Relaxed structures from a DFT study of these cases:
- interstitial Si in TiSi2 (Fddd)
- interstitial Ti in TiSi2 (Fddd)
- Ti vacancy in TiSi2 (Fddd)
- Si vacancy in TiSi2 (Fddd)
- Si on Ti's site in TiSi2 (Fddd)
- Ti on Si's site in TiSi2 (Fddd)

They can include metastable forms and reference structures, such as a clean host or a free molecule. Learned potentials proposed many of the starting structures, and made any amorphous part.

A periodic cell (Si65Ti31), relaxed in r2SCAN:
96
Lattice="0 8.2276 8.5219 0 -8.2276 8.5219 9.5573 -8.2276 0" pbc="T T T"
Ti 8.364 -6.161 2.123
Si 5.96 -4.842 2.129
Si 1.195 0.982 2.135
Si 8.256 -8.875 2.157
Si 3.607 -3.469 2.151
Si 1.188 -1.5 2.19
Si 0.049 -2.816 4.241
Ti 0.03 -0.004 4.224
Si 7.167 -9.575 4.28
Ti 4.779 -8.229 4.268
Si 7.171 -6.89 4.254
Si 4.777 -5.46 4.262
Ti 2.391 -4.144 4.276
Ti 7.17 -4.124 4.256
Si 4.778 -2.793 4.273
Si 2.418 -1.34 4.296
Ti 4.778 -0.009 4.268
Si 2.413 1.339 4.28
Si 0.006 2.786 4.261
Si 8.372 -13.071 6.384
Ti 8.376 -10.299 6.383
Si 5.972 -8.952 6.392
Si 3.57 -7.534 6.41
Si 8.372 -7.53 6.375
Ti 1.195 -6.177 6.389
Ti 5.971 -6.191 6.39
Si 3.584 -4.849 6.397
Si 8.358 -4.85 6.378
Si 1.196 -3.385 6.405
Si 5.973 -3.415 6.389
Ti 3.586 -2.069 6.403
Ti 8.364 -2.069 6.382
Si 1.19 -0.745 6.395
Si 5.975 -0.743 6.392
Si 3.586 0.713 6.403
Ti 1.194 2.053 6.392
Si 1.196 4.841 6.371
Si 9.541 -15.134 8.506
Si 7.159 -13.669 8.517
Ti 9.548 -12.34 8.524
Si 7.169 -11.013 8.523
Si 4.775 -9.582 8.505
Si 9.547 -9.577 8.524
Ti 7.168 -8.232 8.515
Si 4.774 -6.895 8.527
Si 7.167 -5.463 8.516
Si 2.384 -5.447 8.519
Ti 9.553 -4.158 8.491
Ti 4.775 -4.127 8.52
Si 2.394 -2.783 8.532
Si 7.165 -2.797 8.502
Si 4.78 -1.343 8.534
Ti 2.394 -0.02 8.527
Ti 7.176 -0.018 8.516
Si 0.002 1.312 8.514
Si 4.782 1.325 8.522
Si 2.391 2.765 8.524
Ti 4.757 4.124 8.526
Si 2.327 5.413 8.535
Si 0.004 6.834 8.522
Ti 2.358 -8.243 8.571
Si 8.352 -11.626 10.65
Si 3.694 -8.877 10.633
Si 8.357 -8.946 10.647
Ti 8.366 -6.19 10.647
Si 5.987 -4.841 10.648
Si 8.339 -3.466 10.612
Si 5.967 0.729 10.648
Si 1.198 3.323 10.644
Ti 5.941 -10.293 10.65
Si 5.982 -7.497 10.655
Ti 3.585 -6.16 10.658
Si 1.196 -4.763 10.65
Si 3.598 -3.397 10.65
Ti 6.01 -2.066 10.652
Ti 1.196 -2.047 10.651
Si 3.592 -0.721 10.659
Si 1.196 0.731 10.651
Ti 3.583 2.035 10.653
Si 9.553 -11.007 12.771
Si 7.17 -9.569 12.772
Ti 9.556 -8.245 12.777
Si 7.17 -6.899 12.781
Si 4.793 -5.437 12.784
Ti 2.402 -4.109 12.775
Ti 7.195 -4.099 12.77
Si 4.779 -2.782 12.776
Si 2.398 -1.346 12.782
Si 2.389 1.316 12.789
Si 0.006 2.769 12.774
Si 8.365 -7.518 14.905
Ti 5.975 -6.181 14.912
Si 3.577 -4.838 14.915
Si 5.974 -3.396 14.91
Ti 3.572 -2.074 14.918
Si 1.196 -0.75 14.918

A periodic cell (Si63Ti33), relaxed in r2SCAN:
96
Lattice="0 8.2276 8.5219 0 -8.2276 8.5219 9.5573 -8.2276 0" pbc="T T T"
Si 8.351 -8.938 2.095
Ti 8.369 -6.153 2.09
Si 5.976 -4.821 2.119
Si 3.584 -3.384 2.129
Ti 1.195 -2.045 2.114
Si 1.205 0.746 2.088
Si 7.177 -6.857 4.205
Si 4.79 -5.457 4.238
Si 0.019 -2.791 4.238
Si 2.394 -1.34 4.25
Ti 0.037 -0.006 4.161
Si 2.394 1.329 4.244
Si 7.216 -9.506 4.293
Si 9.526 -5.518 4.277
Ti 2.4 -4.116 4.257
Ti 7.169 -4.099 4.253
Si 4.781 -2.777 4.272
Ti 4.781 -0.001 4.271
Si 1.171 -0.707 6.349
Si 8.363 -13.087 6.39
Ti 8.363 -10.389 6.39
Si 5.998 -8.935 6.431
Ti 8.364 -7.635 6.39
Si 3.593 -7.513 6.391
Ti 1.2 -6.176 6.385
Ti 5.943 -6.166 6.376
Si 8.363 -4.883 6.39
Si 3.599 -4.843 6.381
Si 1.212 -3.384 6.384
Si 5.98 -3.407 6.397
Ti 8.363 -2.083 6.39
Ti 3.573 -2.049 6.392
Si 5.974 -0.724 6.393
Si 3.576 0.715 6.388
Ti 1.226 2.062 6.404
Si 1.189 4.821 6.383
Si 9.555 -15.116 8.5
Si 7.159 -13.675 8.508
Ti 9.554 -12.324 8.511
Si 7.15 -11.019 8.542
Si 4.775 -9.568 8.53
Si 9.509 -9.506 8.487
Ti 2.388 -8.229 8.509
Si 4.775 -6.899 8.536
Si 7.2 -5.518 8.502
Si 2.389 -5.443 8.513
Ti 4.783 -4.121 8.523
Si 2.396 -2.786 8.521
Si 7.16 -2.773 8.526
Si 4.781 -1.34 8.524
Si 9.553 -1.332 8.506
Ti 2.388 -0.008 8.521
Ti 7.159 0.007 8.51
Si 4.769 1.334 8.518
Si 2.379 2.771 8.541
Ti 0 4.129 8.526
Ti 4.769 4.111 8.523
Si 2.388 5.451 8.508
Ti 7.132 -8.233 8.619
Si 9.549 -6.857 8.575
Si 1.19 -4.826 10.646
Ti 1.19 -2.044 10.633
Si 5.979 0.729 10.649
Si 8.367 -11.609 10.651
Ti 5.974 -10.273 10.666
Si 3.584 -8.928 10.651
Si 8.375 -8.938 10.685
Si 5.964 -7.481 10.692
Ti 3.584 -6.154 10.651
Ti 8.357 -6.153 10.69
Si 5.979 -4.826 10.656
Si 3.584 -3.392 10.651
Si 8.359 -3.382 10.65
Ti 5.979 -2.044 10.668
Si 3.584 -0.714 10.651
Si 1.19 0.729 10.652
Ti 3.584 2.063 10.651
Si 1.193 3.406 10.66
Si 7.172 -9.56 12.796
Si 7.171 -6.888 12.802
Si 4.78 -5.443 12.789
Ti 2.386 -4.121 12.778
Ti 7.172 -4.096 12.79
Si 0.008 -2.773 12.776
Si 4.773 -2.786 12.781
Si 2.388 -1.34 12.777
Ti 0.01 0.007 12.791
Ti 4.781 -0.008 12.78
Si 2.4 1.334 12.784
Si 0.01 2.781 12.794
Si 8.363 -7.525 14.912
Ti 5.969 -6.176 14.916
Si 3.57 -4.843 14.92
Si 5.957 -3.384 14.918
Ti 3.595 -2.049 14.91
Si 1.194 -0.723 14.908
